Relaxed structures from a DFT study of interstitial Cu at the Σ13 (510)[001] symmetric tilt grain boundary in diamond-cubic Si

They can include metastable forms and reference structures, such as a clean host or a free molecule. Learned potentials proposed many of the starting structures, and made any amorphous part.

A periodic cell (CuSi216, charge +1), relaxed in r2SCAN:
217
Lattice="16.3327 0 0 0 16.3327 0 0 0 16.3327" pbc="T T T"
Si 15.055 1.181 1.149
Si 4.155 6.633 1.149
Si 6.879 9.357 1.149
Si 12.331 14.79 1.149
Si 4.159 1.184 1.153
Si 9.605 1.185 1.151
Si 1.438 3.907 1.154
Si 6.883 3.907 1.151
Si 12.327 3.906 1.151
Si 9.605 6.629 1.151
Si 15.051 6.629 1.153
Si 1.438 9.352 1.154
Si 12.327 9.353 1.153
Si 4.16 12.074 1.154
Si 9.605 12.073 1.154
Si 15.05 12.072 1.154
Si 1.439 14.794 1.154
Si 6.882 14.793 1.153
Si 2.798 2.544 2.514
Si 8.235 2.537 2.512
Si 13.7 2.552 2.504
Si 0.079 5.27 2.515
Si 5.51 5.262 2.505
Si 10.975 5.277 2.512
Si 2.798 7.991 2.515
Si 8.25 8.001 2.504
Si 13.693 7.995 2.511
Si 0.078 10.713 2.515
Si 5.521 10.714 2.515
Si 10.968 10.713 2.515
Si 2.799 13.433 2.515
Si 8.242 13.433 2.514
Si 13.689 13.432 2.515
Si 10.96 16.145 2.504
Si 0.08 16.155 2.515
Si 5.516 16.151 2.51
Si 12.363 1.148 3.841
Si 6.847 6.665 3.841
Si 1.438 1.184 3.876
Si 6.877 1.178 3.871
Si 4.156 3.907 3.877
Si 9.605 3.907 3.857
Si 15.053 3.906 3.877
Si 1.439 6.63 3.876
Si 12.333 6.635 3.871
Si 4.155 9.357 3.873
Si 9.605 9.355 3.877
Si 15.051 9.353 3.877
Si 1.438 12.073 3.876
Si 6.882 12.073 3.876
Si 12.328 12.073 3.876
Si 4.159 14.793 3.877
Si 9.605 14.791 3.877
Si 15.055 14.79 3.873
Si 0.08 2.546 5.238
Si 5.518 2.537 5.229
Si 11.005 2.506 5.198
Si 2.797 5.268 5.238
Si 8.204 5.307 5.198
Si 13.692 5.277 5.229
Si 0.079 7.991 5.236
Si 5.51 8.001 5.244
Si 10.975 7.994 5.229
Si 2.798 10.714 5.238
Si 8.244 10.714 5.238
Si 13.689 10.713 5.236
Si 0.08 13.432 5.238
Si 5.52 13.433 5.236
Si 10.966 13.432 5.238
Si 13.7 16.145 5.244
Si 2.798 16.155 5.236
Si 8.235 16.152 5.229
Si 4.157 1.185 6.599
Si 9.605 1.165 6.599
Si 15.053 1.185 6.599
Si 1.439 3.907 6.599
Si 6.863 3.907 6.599
Cu 9.605 3.906 6.6
Si 12.346 3.907 6.599
Si 4.156 6.629 6.599
Si 9.605 6.648 6.599
Si 15.053 6.629 6.599
Si 1.438 9.351 6.599
Si 6.883 9.355 6.599
Si 12.327 9.355 6.599
Si 4.16 12.073 6.599
Si 9.605 12.073 6.599
Si 15.049 12.073 6.599
Si 1.439 14.795 6.599
Si 6.883 14.791 6.599
Si 12.327 14.791 6.599
Si 2.797 2.546 7.96
Si 8.205 2.507 7.999
Si 13.692 2.537 7.969
Si 0.08 5.268 7.96
Si 5.518 5.277 7.969
Si 11.006 5.308 8
Si 2.798 7.991 7.962
Si 8.235 7.994 7.969
Si 13.7 8.001 7.954
Si 0.08 10.714 7.96
Si 5.52 10.713 7.962
Si 10.966 10.714 7.96
Si 2.798 13.432 7.96
Si 8.244 13.432 7.96
Si 13.689 13.433 7.962
Si 5.511 16.145 7.954
Si 0.079 16.155 7.962
Si 10.975 16.152 7.969
Si 1.439 1.184 9.322
Si 12.333 1.178 9.327
Si 4.157 3.906 9.321
Si 9.605 3.907 9.341
Si 15.053 3.907 9.321
Si 1.438 6.63 9.322
Si 6.877 6.635 9.327
Si 4.159 9.353 9.322
Si 9.605 9.355 9.321
Si 15.055 9.357 9.325
Si 1.439 12.073 9.322
Si 6.882 12.073 9.322
Si 12.328 12.073 9.322
Si 4.155 14.79 9.325
Si 9.605 14.791 9.321
Si 15.051 14.793 9.322
Si 6.847 1.149 9.357
Si 12.363 6.665 9.357
Si 0.079 2.544 10.683
Si 10.975 2.537 10.686
Si 5.511 2.552 10.693
Si 2.798 5.27 10.683
Si 8.235 5.277 10.686
Si 13.7 5.262 10.694
Si 0.08 7.991 10.683
Si 5.516 7.995 10.688
Si 10.96 8.001 10.694
Si 2.799 10.713 10.683
Si 8.242 10.713 10.683
Si 13.689 10.714 10.683
Si 0.078 13.434 10.683
Si 5.521 13.432 10.683
Si 10.968 13.433 10.683
Si 8.25 16.145 10.693
Si 2.798 16.155 10.683
Si 13.693 16.151 10.688
Si 4.155 1.181 12.049
Si 9.605 1.185 12.047
Si 15.051 1.184 12.045
Si 1.438 3.907 12.044
Si 6.883 3.906 12.047
Si 12.327 3.907 12.048
Si 4.159 6.629 12.045
Si 9.605 6.629 12.048
Si 15.055 6.633 12.049
Si 1.439 9.352 12.044
Si 6.882 9.353 12.045
Si 12.331 9.357 12.049
Si 4.16 12.073 12.044
Si 9.605 12.073 12.044
Si 15.05 12.074 12.044
Si 1.438 14.794 12.044
Si 6.879 14.79 12.049
Si 12.327 14.793 12.045
Si 2.798 2.546 13.406
Si 8.244 2.546 13.407
Si 13.689 2.544 13.406
Si 0.08 5.268 13.406
Si 5.52 5.27 13.406
Si 10.966 5.268 13.407
Si 2.799 7.991 13.405
Si 8.242 7.991 13.406
Si 13.689 7.991 13.406
Si 0.078 10.713 13.405
Si 5.521 10.713 13.405
Si 10.966 10.714 13.406
Si 2.799 13.434 13.405
Si 8.244 13.432 13.406
Si 13.689 13.433 13.405
Si 0.078 16.155 13.405
Si 5.521 16.155 13.406
Si 10.968 16.155 13.405
Si 1.439 1.184 14.765
Si 6.882 1.184 14.765
Si 12.328 1.184 14.765
Si 4.16 3.907 14.765
Si 9.605 3.907 14.765
Si 15.049 3.907 14.765
Si 1.438 6.63 14.765
Si 6.882 6.63 14.765
Si 12.328 6.63 14.765
Si 4.16 9.352 14.765
Si 9.605 9.351 14.765
Si 15.05 9.352 14.766
Si 1.439 12.073 14.765
Si 6.882 12.073 14.765
Si 12.328 12.073 14.765
Si 4.16 14.794 14.766
Si 9.605 14.795 14.765
Si 15.05 14.794 14.765
Si 0.08 2.546 16.124
Si 5.52 2.544 16.125
Si 10.966 2.546 16.124
Si 2.798 5.268 16.124
Si 8.244 5.268 16.124
Si 13.689 5.269 16.125
Si 0.078 7.991 16.126
Si 5.521 7.991 16.124
Si 10.968 7.991 16.125
Si 2.799 10.713 16.126
Si 8.244 10.714 16.124
Si 13.689 10.713 16.126
Si 0.078 13.434 16.126
Si 5.521 13.433 16.126
Si 10.966 13.432 16.124
Si 2.799 16.155 16.126
Si 8.242 16.155 16.125
Si 13.689 16.155 16.124

A periodic cell (CuSi216, charge +1), relaxed in r2SCAN:
217
Lattice="16.3327 0 0 0 16.3327 0 0 0 16.3327" pbc="T T T"
Si 4.083 1.44 1.342
Si 9.528 1.442 1.343
Si 14.971 1.442 1.343
Si 1.36 4.163 1.342
Si 6.807 4.163 1.343
Si 12.25 4.164 1.343
Si 4.083 6.886 1.342
Si 9.528 6.885 1.343
Si 14.969 6.887 1.342
Si 1.36 9.61 1.343
Si 6.805 9.609 1.341
Si 12.251 9.608 1.342
Si 4.081 12.332 1.343
Si 9.528 12.332 1.342
Si 14.971 12.332 1.343
Si 1.36 15.053 1.343
Si 6.805 15.055 1.342
Si 12.25 15.053 1.344
Si -0.001 0.08 2.704
Si 5.444 0.081 2.705
Si 10.889 0.082 2.704
Si 2.718 2.798 2.699
Si 8.166 2.802 2.703
Si 13.61 2.802 2.704
Si 5.444 5.525 2.701
Si 10.89 5.525 2.703
Si 16.327 5.522 2.699
Si 2.722 8.247 2.701
Si 8.166 8.248 2.701
Si 13.61 8.248 2.705
Si 5.444 10.97 2.701
Si 10.893 10.973 2.7
Si 16.331 10.97 2.703
Si 2.721 13.694 2.703
Si 8.17 13.697 2.7
Si 13.611 13.693 2.704
Si 1.36 1.44 4.065
Si 6.807 1.441 4.065
Si 12.25 1.441 4.065
Si 4.089 4.153 4.054
Si 9.533 4.159 4.061
Si 14.969 4.163 4.065
Si 1.349 6.893 4.054
Si 6.814 6.878 4.062
Si 12.251 6.885 4.065
Si 4.074 9.618 4.062
Si 9.538 9.602 4.055
Si 14.97 9.61 4.065
Si 1.356 12.336 4.061
Si 6.799 12.342 4.055
Si 12.251 12.332 4.065
Si 4.081 15.054 4.065
Si 9.528 15.055 4.065
Si 14.971 15.053 4.065
Si 2.721 0.081 5.426
Si 8.167 0.081 5.426
Si 13.61 0.081 5.426
Si 5.444 2.799 5.427
Si 10.89 2.802 5.427
Si 16.327 2.798 5.423
Si 2.685 5.488 5.39
Si 8.172 5.52 5.421
Si 13.611 5.524 5.426
Si 5.444 8.247 5.408
Si 10.893 8.248 5.427
Si 16.328 8.247 5.427
Si 2.716 10.976 5.421
Si 8.201 11.005 5.392
Si 13.61 10.971 5.426
Si 5.444 13.696 5.427
Si 10.894 13.697 5.423
Si 16.331 13.694 5.427
Si 4.042 6.846 6.747
Si 6.844 9.647 6.75
Si 4.083 1.44 6.788
Si 9.528 1.441 6.787
Si 14.969 1.44 6.788
Si 1.349 4.153 6.794
Si 6.814 4.161 6.779
Si 12.251 4.163 6.787
Si 9.531 6.877 6.779
Si 14.969 6.886 6.788
Si 1.357 9.618 6.779
Si 12.252 9.609 6.788
Si 4.074 12.334 6.779
Si 9.538 12.342 6.794
Si 14.97 12.332 6.787
Si 1.36 15.054 6.786
Si 6.805 15.055 6.788
Si 12.251 15.055 6.789
Si 0 0.081 8.149
Si 5.444 0.081 8.149
Si 10.889 0.081 8.149
Si 2.722 2.799 8.149
Si 8.166 2.799 8.15
Si 13.611 2.803 8.149
Si 5.444 5.506 8.149
Si 10.893 5.525 8.15
Si 16.328 5.525 8.149
Si 2.703 8.247 8.149
Cu 5.444 8.241 8.15
Si 13.611 8.248 8.149
Si 5.444 10.989 8.149
Si 10.893 10.97 8.149
Si 16.328 10.97 8.15
Si 2.722 13.696 8.15
Si 8.166 13.696 8.149
Si 13.611 13.692 8.149
Si 8.186 8.247 8.15
Si 1.36 1.441 9.512
Si 6.805 1.44 9.511
Si 12.252 1.44 9.51
Si 4.074 4.161 9.52
Si 9.539 4.153 9.504
Si 14.97 4.163 9.512
Si 1.357 6.878 9.519
Si 12.252 6.886 9.511
Si 4.044 9.647 9.55
Si 9.531 9.618 9.52
Si 14.969 9.609 9.51
Si 1.35 12.342 9.504
Si 6.814 12.334 9.519
Si 12.251 12.332 9.512
Si 4.083 15.055 9.51
Si 9.528 15.054 9.512
Si 14.97 15.055 9.51
Si 6.846 6.846 9.551
Si 2.721 0.081 10.872
Si 8.167 0.081 10.872
Si 13.611 0.081 10.873
Si 5.445 2.799 10.871
Si 10.894 2.798 10.875
Si 16.331 2.802 10.872
Si 2.716 5.52 10.878
Si 8.203 5.489 10.908
Si 13.61 5.524 10.872
Si 5.445 8.247 10.891
Si 10.893 8.247 10.871
Si 16.328 8.248 10.871
Si 2.687 11.005 10.907
Si 8.173 10.976 10.878
Si 13.611 10.971 10.872
Si 5.444 13.696 10.871
Si 10.89 13.694 10.872
Si 16.327 13.697 10.875
Si 4.081 1.441 12.234
Si 9.529 1.44 12.234
Si 14.971 1.442 12.233
Si 1.356 4.159 12.238
Si 6.799 4.153 12.244
Si 12.252 4.163 12.234
Si 4.074 6.878 12.237
Si 9.539 6.893 12.244
Si 14.971 6.885 12.234
Si 1.35 9.602 12.243
Si 6.814 9.618 12.236
Si 12.251 9.61 12.234
Si 4.089 12.342 12.244
Si 9.533 12.336 12.238
Si 14.969 12.332 12.234
Si 1.36 15.055 12.234
Si 6.807 15.054 12.234
Si 12.25 15.054 12.233
Si -0.001 0.082 13.595
Si 5.444 0.081 13.594
Si 10.89 0.08 13.595
Si 2.722 2.802 13.595
Si 8.17 2.798 13.599
Si 13.611 2.802 13.595
Si 5.444 5.525 13.598
Si 10.894 5.522 13.599
Si 16.331 5.525 13.595
Si 2.722 8.248 13.598
Si 8.166 8.247 13.598
Si 13.611 8.248 13.594
Si 5.444 10.97 13.598
Si 10.89 10.97 13.595
Si 16.327 10.973 13.599
Si 2.718 13.697 13.599
Si 8.167 13.694 13.595
Si 13.61 13.693 13.595
Si 1.36 1.441 14.955
Si 6.805 1.44 14.957
Si 12.25 1.442 14.955
Si 4.081 4.163 14.956
Si 9.528 4.163 14.957
Si 14.971 4.164 14.955
Si 1.36 6.885 14.956
Si 6.805 6.886 14.957
Si 12.252 6.887 14.957
Si 4.083 9.609 14.957
Si 9.528 9.61 14.956
Si 14.97 9.608 14.957
Si 1.36 12.332 14.957
Si 6.807 12.332 14.956
Si 12.25 12.332 14.955
Si 4.083 15.055 14.957
Si 9.528 15.054 14.956
Si 14.971 15.053 14.955
Si 2.721 0.081 16.316
Si 8.168 0.081 16.316
Si 13.611 0.081 16.316
Si -0.001 2.802 16.315
Si 5.444 2.803 16.316
Si 10.889 2.802 16.316
Si 2.721 5.524 16.316
Si 8.167 5.524 16.316
Si 13.611 5.524 16.316
Si 0 8.248 16.316
Si 5.444 8.248 16.316
Si 10.889 8.248 16.316
Si 2.721 10.971 16.316
Si 8.167 10.971 16.316
Si 13.61 10.971 16.316
Si -0.001 13.693 16.316
Si 5.444 13.692 16.316
Si 10.889 13.693 16.315

A periodic cell (CuSi216, charge +1), relaxed in r2SCAN:
217
Lattice="16.3327 0 0 0 16.3327 0 0 0 16.3327" pbc="T T T"
Si 5.404 2.531 0.139
Si 16.305 2.541 0.146
Si 2.691 5.265 0.145
Si 16.306 7.987 0.145
Si 2.692 10.71 0.147
Si 13.593 10.72 0.139
Si 5.414 13.432 0.146
Si 10.86 13.434 0.145
Si 16.305 13.433 0.144
Si 2.691 16.151 0.144
Si 8.137 16.151 0.145
Si 13.583 16.152 0.147
Si 10.869 2.539 0.154
Si 8.098 5.225 0.185
Si 13.586 5.256 0.154
Si 5.412 7.996 0.154
Si 10.898 8.025 0.183
Si 8.128 10.713 0.154
Si 4.048 1.176 1.51
Si 9.498 1.177 1.506
Si 14.944 1.18 1.506
Si 1.332 3.903 1.507
Si 6.74 3.867 1.542
Si 12.227 3.898 1.512
Si 4.05 6.625 1.506
Si 9.498 6.625 1.526
Si 14.947 6.626 1.506
Si 1.332 9.349 1.507
Si 6.77 9.354 1.512
Si 12.256 9.383 1.541
Si 4.052 12.072 1.506
Si 9.499 12.074 1.506
Si 14.948 12.075 1.51
Si 1.332 14.792 1.507
Si 6.775 14.792 1.507
Si 12.222 14.792 1.507
Si 2.691 2.542 2.868
Si 8.143 2.531 2.878
Si 13.587 2.538 2.872
Si 5.404 5.271 2.878
Si 10.868 5.256 2.871
Si 16.305 5.263 2.868
Si 2.692 7.989 2.868
Si 8.128 7.996 2.871
Si 13.593 7.981 2.878
Si 5.41 10.714 2.872
Si 10.853 10.72 2.878
Si 16.306 10.71 2.868
Si 2.692 13.432 2.868
Si 8.136 13.432 2.868
Si 13.583 13.433 2.868
Si 5.414 16.151 2.868
Si 10.861 16.152 2.868
Si 16.305 16.152 2.868
Si 1.331 1.18 4.229
Si 6.772 1.176 4.234
Si 12.221 1.18 4.23
Si 4.049 3.9 4.234
Si 9.498 3.904 4.232
Si 14.944 3.903 4.23
Si 1.332 6.626 4.228
Si 6.776 6.625 4.232
Si 12.22 6.626 4.232
Si 4.052 9.349 4.23
Si 9.499 9.348 4.232
Si 14.948 9.352 4.233
Si 1.333 12.071 4.229
Si 6.776 12.072 4.23
Si 12.224 12.075 4.233
Si 4.053 14.792 4.229
Si 9.498 14.792 4.228
Si 14.944 14.793 4.229
Si 5.414 2.542 5.591
Si 10.861 2.541 5.59
Si 16.305 2.542 5.59
Si 2.691 5.265 5.591
Si 8.137 5.265 5.591
Si 13.583 5.263 5.59
Si 5.414 7.989 5.59
Si 10.86 7.987 5.591
Si 16.306 7.987 5.591
Si 2.692 10.71 5.59
Si 8.136 10.71 5.59
Si 13.583 10.71 5.591
Si 5.414 13.432 5.59
Si 10.859 13.433 5.591
Si 16.304 13.432 5.59
Si 2.693 16.153 5.59
Si 8.138 16.151 5.591
Si 13.582 16.152 5.59
Si 14.944 1.18 6.95
Si 4.053 12.071 6.95
Si 4.053 1.181 6.951
Si 9.498 1.181 6.95
Si 1.332 3.903 6.95
Si 6.775 3.903 6.95
Si 12.221 3.903 6.95
Si 4.054 6.626 6.95
Si 9.498 6.626 6.95
Si 14.943 6.626 6.95
Si 1.332 9.349 6.95
Si 6.775 9.349 6.95
Si 12.222 9.349 6.95
Si 9.498 12.071 6.95
Si 14.944 12.071 6.951
Si 1.332 14.792 6.95
Si 6.775 14.792 6.95
Si 12.222 14.792 6.95
Si 2.692 2.542 8.31
Si 8.136 2.542 8.31
Si 13.583 2.542 8.309
Si 5.414 5.263 8.31
Si 10.86 5.265 8.309
Si 16.306 5.265 8.309
Si 2.691 7.987 8.309
Si 8.137 7.987 8.309
Si 13.583 7.989 8.31
Si 5.414 10.71 8.309
Si 10.861 10.71 8.31
Si 16.305 10.71 8.31
Si 2.693 13.432 8.311
Si 8.138 13.433 8.309
Si 13.582 13.432 8.31
Si 5.414 16.153 8.31
Si 10.859 16.151 8.309
Si 16.304 16.153 8.311
Si 1.333 1.181 9.671
Si 6.776 1.18 9.671
Si 12.224 1.176 9.666
Si 4.053 3.903 9.671
Si 9.499 3.904 9.668
Si 14.948 3.9 9.667
Si 1.332 6.626 9.672
Si 6.776 6.626 9.668
Si 12.22 6.625 9.668
Si 9.498 9.348 9.668
Si 14.944 9.348 9.671
Si 4.048 9.352 9.667
Si 1.331 12.071 9.671
Si 6.772 12.076 9.667
Si 12.221 12.072 9.671
Si 4.053 14.793 9.671
Si 9.498 14.792 9.672
Si 14.944 14.792 9.671
Si 5.41 2.538 11.028
Si 10.853 2.531 11.022
Si 16.306 2.542 11.032
Si 2.692 5.263 11.032
Si 8.128 5.256 11.03
Si 13.593 5.271 11.022
Si 5.404 7.981 11.022
Si 10.869 7.996 11.029
Si 16.305 7.989 11.032
Si 2.691 10.71 11.032
Si 8.143 10.72 11.022
Si 13.587 10.714 11.028
Si 5.414 13.433 11.032
Si 10.861 13.432 11.032
Si 16.305 13.432 11.032
Si 2.692 16.153 11.032
Si 8.136 16.152 11.032
Si 13.583 16.151 11.032
Si 4.053 1.18 12.394
Si 9.499 1.178 12.395
Si 14.948 1.176 12.391
Si 1.332 3.903 12.393
Si 6.77 3.898 12.389
Si 12.257 3.867 12.358
Si 4.05 6.626 12.395
Si 9.499 6.626 12.375
Si 14.947 6.625 12.394
Si 1.332 9.349 12.393
Si 6.74 9.384 12.358
Si 12.227 9.354 12.389
Si 4.049 12.076 12.391
Si 9.498 12.074 12.394
Si 14.944 12.072 12.394
Si 1.332 14.792 12.393
Si 6.775 14.792 12.393
Si 12.221 14.792 12.393
Si 8.129 2.539 13.747
Si 10.9 5.225 13.716
Si 5.412 5.256 13.747
Si 8.098 8.027 13.716
Si 13.586 7.996 13.746
Si 10.868 10.713 13.746
Si 2.692 2.542 13.754
Si 13.593 2.531 13.761
Si 16.306 5.265 13.755
Si 2.691 7.987 13.755
Si 5.404 10.72 13.761
Si 16.305 10.71 13.754
Si 2.691 13.433 13.756
Si 8.137 13.434 13.755
Si 13.583 13.432 13.754
Si 5.414 16.152 13.754
Si 10.86 16.151 13.755
Si 16.306 16.151 13.756
Si 1.332 1.181 15.116
Si 6.776 1.177 15.117
Si 12.22 1.177 15.116
Si 4.05 3.904 15.117
Si 9.499 3.885 15.117
Si 14.947 3.904 15.116
Si 1.332 6.626 15.117
Si 6.757 6.626 15.117
Cu 9.498 6.625 15.115
Si 12.24 6.625 15.116
Si 4.05 9.348 15.116
Si 14.947 9.348 15.117
Si 9.498 9.368 15.116
Si 1.332 12.07 15.117
Si 6.776 12.074 15.116
Si 12.22 12.074 15.117
Si 4.054 14.792 15.116
Si 9.498 14.792 15.117
Si 14.943 14.792 15.117

A periodic cell (CuSi216, charge +1), relaxed in r2SCAN:
217
Lattice="16.3327 0 0 0 16.3327 0 0 0 16.3327" pbc="T T T"
Si 2.723 0.001 -0.002
Si 8.165 0 -0.001
Si 13.612 0 -0.001
Si 0.004 2.719 0.003
Si 5.442 2.723 -0.001
Si 10.894 2.713 0.008
Si 2.723 5.444 -0.001
Si 13.619 5.437 0.002
Si 8.155 5.452 0.008
Si 0.011 8.162 0.009
Si 5.442 8.17 -0.001
Si 10.879 8.177 0.002
Si 2.724 10.892 -0.002
Si 8.16 10.895 0.003
Si 13.604 10.902 0.009
Si 0.001 13.615 -0.002
Si 5.443 13.613 -0.002
Si 10.886 13.613 -0.001
Si 4.082 1.362 1.36
Si 9.523 1.358 1.363
Si 14.971 1.361 1.361
Si 1.362 4.085 1.36
Si 6.8 4.081 1.363
Si 12.249 4.085 1.363
Si 4.082 6.807 1.359
Si 9.527 6.807 1.363
Si 14.971 6.808 1.363
Si 1.366 9.533 1.364
Si 6.803 9.53 1.361
Si 12.25 9.529 1.363
Si 4.083 12.253 1.36
Si 9.526 12.253 1.36
Si 14.975 12.257 1.364
Si 1.362 14.974 1.36
Si 6.804 14.973 1.36
Si 12.249 14.973 1.359
Si 0.001 0.001 2.721
Si 5.443 0.001 2.72
Si 10.889 0.001 2.721
Si 2.723 2.723 2.72
Si 8.165 2.723 2.722
Si 13.612 2.723 2.721
Si 0.001 5.445 2.721
Si 5.442 5.447 2.721
Si 10.888 5.446 2.722
Si 2.724 8.168 2.722
Si 8.165 8.17 2.721
Si 13.61 8.168 2.722
Si 0.001 10.892 2.721
Si 5.443 10.891 2.721
Si 10.887 10.892 2.721
Si 2.722 13.613 2.72
Si 8.165 13.613 2.72
Si 13.61 13.614 2.722
Si 1.362 1.362 4.08
Si 6.804 1.362 4.082
Si 12.249 1.363 4.081
Si 4.083 4.084 4.08
Si 9.526 4.084 4.081
Si 14.972 4.084 4.081
Si 1.361 6.807 4.081
Si 6.804 6.807 4.081
Si 12.249 6.807 4.081
Si 4.083 9.53 4.081
Si 9.526 9.53 4.081
Si 14.972 9.53 4.08
Si 1.362 12.252 4.081
Si 6.804 12.253 4.08
Si 12.249 12.252 4.081
Si 4.083 14.974 4.081
Si 9.526 14.974 4.08
Si 14.972 14.974 4.081
Si 2.722 0.001 5.441
Si 8.165 0.001 5.441
Si 13.61 0 5.44
Si 0.001 2.723 5.439
Si 5.443 2.723 5.441
Si 10.886 2.723 5.441
Si 2.724 5.447 5.439
Si 8.165 5.444 5.441
Si 13.61 5.446 5.439
Si 0 8.17 5.441
Si 5.442 8.168 5.44
Si 10.888 8.168 5.439
Si 2.722 10.891 5.441
Si 8.165 10.892 5.439
Si 13.612 10.891 5.441
Si 0 13.613 5.441
Si 5.443 13.613 5.441
Si 10.889 13.615 5.439
Si 4.083 1.362 6.802
Si 9.526 1.361 6.801
Si 14.975 1.358 6.797
Si 1.367 4.081 6.796
Si 6.803 4.085 6.801
Si 12.249 4.085 6.799
Si 4.083 6.807 6.803
Si 9.527 6.808 6.799
Si 14.971 6.807 6.799
Si 1.362 9.53 6.801
Si 6.8 9.533 6.797
Si 12.249 9.529 6.799
Si 4.082 12.252 6.802
Si 9.523 12.258 6.796
Si 14.972 12.253 6.801
Si 1.362 14.973 6.802
Si 6.804 14.974 6.802
Si 12.249 14.973 6.803
Si 0.001 0 8.163
Si 5.443 0.001 8.163
Si 10.887 0.001 8.163
Si 2.724 2.723 8.163
Si 8.16 2.719 8.159
Si 13.604 2.713 8.153
Si 5.443 5.445 8.163
Si 10.879 5.437 8.16
Si 0.012 5.452 8.151
Si 2.723 8.17 8.163
Si 8.155 8.162 8.153
Si 13.619 8.177 8.161
Si 0.005 10.895 8.159
Si 5.442 10.892 8.163
Si 10.894 10.903 8.151
Si 2.722 13.613 8.163
Si 8.165 13.615 8.163
Si 13.612 13.614 8.163
Si 1.366 1.358 9.521
Si 6.803 1.361 9.525
Si 12.25 1.359 9.525
Si 15.009 4.05 9.487
Si 4.083 4.084 9.524
Si 9.521 4.079 9.519
Si 1.365 6.807 9.525
Si 6.801 6.808 9.525
Si 12.248 6.806 9.507
Si 4.083 9.53 9.524
Si 14.977 9.535 9.519
Si 9.491 9.567 9.487
Si 1.362 12.253 9.525
Si 6.8 12.257 9.521
Si 12.249 12.255 9.525
Si 4.083 14.974 9.524
Si 9.526 14.974 9.524
Si 14.972 14.974 9.524
Si 13.65 5.404 10.846
Si 10.846 8.208 10.846
Si 2.724 0 10.886
Si 8.165 0 10.884
Si 13.61 0 10.886
Si 0.011 2.713 10.892
Si 5.442 2.723 10.884
Si 10.879 2.72 10.877
Si 2.724 5.446 10.886
Si 8.162 5.437 10.877
Si 0.002 8.177 10.877
Si 5.441 8.168 10.886
Si 2.723 10.891 10.884
Si 8.155 10.902 10.892
Si 13.619 10.893 10.878
Si 0 13.614 10.884
Si 5.442 13.614 10.886
Si 10.888 13.615 10.886
Si 4.082 1.363 12.247
Si 9.527 1.358 12.248
Si 14.971 1.359 12.246
Si 1.365 4.085 12.247
Si 6.8 4.085 12.248
Si 12.251 4.064 12.246
Si 4.083 6.807 12.247
Si 9.506 6.809 12.246
Cu 12.251 6.809 12.245
Si 14.99 6.806 12.248
Si 1.365 9.529 12.247
Si 6.801 9.529 12.246
Si 12.248 9.547 12.248
Si 4.083 12.252 12.247
Si 9.527 12.255 12.247
Si 14.971 12.255 12.247
Si 1.361 14.973 12.247
Si 6.804 14.973 12.247
Si 12.249 14.974 12.247
Si 0.001 0.001 13.61
Si 5.442 0.001 13.608
Si 10.888 -0.001 13.608
Si 2.723 2.723 13.61
Si 8.155 2.713 13.602
Si 13.619 2.72 13.618
Si 0.003 5.437 13.617
Si 5.441 5.446 13.608
Si 10.851 5.409 13.645
Si 2.724 8.168 13.608
Si 8.161 8.177 13.618
Si 13.65 8.208 13.65
Si 0.012 10.903 13.602
Si 5.443 10.892 13.61
Si 10.879 10.894 13.617
Si 2.724 13.615 13.608
Si 8.165 13.613 13.61
Si 13.61 13.615 13.608
Si 1.362 1.361 14.97
Si 6.8 1.358 14.973
Si 12.249 1.358 14.97
Si 4.083 4.084 14.97
Si 9.493 4.051 15.003
Si 14.977 4.079 14.976
Si 1.365 6.808 14.969
Si 6.8 6.807 14.97
Si 12.251 6.809 14.99
Si 4.083 9.53 14.97
Si 9.521 9.535 14.976
Si 15.009 9.567 15.005
Si 1.367 12.258 14.973
Si 6.803 12.253 14.97
Si 12.249 12.255 14.969
Si 4.083 14.974 14.97
Si 9.526 14.974 14.97
Si 14.972 14.974 14.97
